Relaxed structures from a DFT study of the reaction BH3(g) + H* → BH2* + H2(g) (exchange with a surface group; the two bonds swap partners) at a surface Si atom on H-covered Si(001)-2×1, with one C atom just under the site

They can include metastable forms and reference structures, such as a clean host or a free molecule. Learned potentials proposed many of the starting structures, and made any amorphous part.

A slab (BCH49Si111), relaxed in r2SCAN+rVV10 with the first 64 atoms held:
162
Lattice="15.3748 0 0 0 15.3748 0 0 0 25" pbc="T T F"
H 1.922 0.789 6
H 5.766 0.789 6
H 9.609 0.789 6
H 13.453 0.789 6
H 1.922 3.055 6
H 5.766 3.055 6
H 9.609 3.055 6
H 13.453 3.055 6
H 1.922 4.633 6
H 5.766 4.633 6
H 9.609 4.633 6
H 13.453 4.633 6
H 1.922 6.899 6
H 5.766 6.899 6
H 9.609 6.899 6
H 13.453 6.899 6
H 1.922 8.476 6
H 5.766 8.476 6
H 9.609 8.476 6
H 13.453 8.476 6
H 1.922 10.742 6
H 5.766 10.742 6
H 9.609 10.742 6
H 13.453 10.742 6
H 1.922 12.32 6
H 5.766 12.32 6
H 9.609 12.32 6
H 13.453 12.32 6
H 1.922 14.586 6
H 5.766 14.586 6
H 9.609 14.586 6
H 13.453 14.586 6
Si 1.922 1.922 6.968
Si 5.766 1.922 6.968
Si 9.609 1.922 6.968
Si 13.453 1.922 6.968
Si 1.922 5.766 6.968
Si 5.766 5.766 6.968
Si 9.609 5.766 6.968
Si 13.453 5.766 6.968
Si 1.922 9.609 6.968
Si 5.766 9.609 6.968
Si 9.609 9.609 6.968
Si 13.453 9.609 6.968
Si 1.922 13.453 6.968
Si 5.766 13.453 6.968
Si 9.609 13.453 6.968
Si 13.453 13.453 6.968
Si 0 1.922 8.327
Si 3.844 1.922 8.327
Si 7.687 1.922 8.327
Si 11.531 1.922 8.327
Si 0 5.766 8.327
Si 3.844 5.766 8.327
Si 7.687 5.766 8.327
Si 11.531 5.766 8.327
Si 0 9.609 8.327
Si 3.844 9.609 8.327
Si 7.687 9.609 8.327
Si 11.531 9.609 8.327
Si 0 13.453 8.327
Si 3.844 13.453 8.327
Si 7.687 13.453 8.327
Si 11.531 13.453 8.327
Si 3.862 -0.001 9.675
Si 11.567 0.001 9.683
Si 15.332 0.002 9.688
Si 7.659 3.834 9.661
Si 15.37 3.845 9.683
Si 3.906 3.857 9.692
Si 11.578 3.85 9.68
Si 3.908 7.677 9.702
Si 7.657 7.697 9.669
Si 11.557 7.682 9.698
Si 15.36 7.685 9.688
Si 3.854 11.537 9.674
Si 7.643 11.533 9.681
Si 11.534 11.523 9.705
Si 15.32 11.53 9.69
Si 7.647 15.372 9.675
Si 9.606 3.834 10.926
Si 9.604 15.357 10.939
Si 1.914 0.002 10.958
Si 1.954 3.854 10.964
Si 1.948 7.682 10.965
Si 9.583 7.673 10.967
Si 1.903 11.532 10.956
Si 9.569 11.498 10.996
Si 13.445 0.006 11.142
Si 13.476 3.834 11.107
Si 5.813 3.875 11.138
Si 13.462 7.692 11.12
Si 13.428 11.522 11.146
Si 5.743 11.554 11.097
Si 5.751 15.372 11.101
Si 5.819 7.676 11.157
Si 9.598 1.912 12.232
Si 1.923 1.926 12.27
Si 9.476 5.736 12.263
Si 2.049 5.767 12.293
Si 1.906 9.61 12.271
Si 9.522 9.565 12.336
Si 1.908 13.454 12.272
Si 9.595 13.451 12.274
Si 5.744 1.921 12.478
Si 13.445 1.94 12.544
Si 13.502 5.755 12.485
Si 5.734 9.648 12.484
Si 5.749 13.467 12.514
Si 13.437 13.454 12.541
Si 6.105 5.765 12.595
Si 13.42 9.592 12.557
C 7.93 5.718 13.456
Si 7.761 2.023 13.69
Si 11.425 5.734 13.652
Si 0.176 5.762 13.743
Si 3.726 9.616 13.749
Si 0.118 1.936 13.775
Si 3.741 1.923 13.754
Si 11.381 1.944 13.758
Si 3.929 5.773 13.793
Si 0.1 9.599 13.775
Si 7.665 9.636 13.832
Si 11.357 9.573 13.791
Si 0.1 13.454 13.773
Si 3.724 13.454 13.761
Si 7.778 13.53 13.756
Si 11.399 13.453 13.779
Si 8.287 4.161 14.598
Si 8.345 7.153 14.657
Si 10.683 3.903 14.891
Si 10.71 7.567 14.887
Si 0.72 0.006 14.985
Si 3.129 0.005 14.979
Si 10.782 0.023 14.981
Si 8.376 0.113 14.972
Si 0.777 3.857 14.981
Si 3.192 3.857 14.978
Si 0.761 7.675 14.974
Si 3.173 7.685 14.979
Si 0.714 11.528 14.987
Si 3.123 11.529 14.98
Si 10.772 11.524 14.995
Si 8.365 11.593 14.98
H 5.94 8.19 15.409
B 7.124 8.331 15.515
H 7.627 4.393 15.918
H 11.055 3.936 16.336
H 11.054 7.522 16.338
H 0.19 0.01 16.381
H 3.668 0.004 16.371
H 11.308 0.039 16.378
H 7.831 0.094 16.361
H 3.707 3.801 16.379
H 0.251 3.873 16.379
H 0.232 7.653 16.37
H 3.655 7.737 16.389
H 7.587 8.941 16.436
H 0.183 11.53 16.382
H 3.663 11.528 16.372
H 11.297 11.531 16.392
H 7.83 11.609 16.371
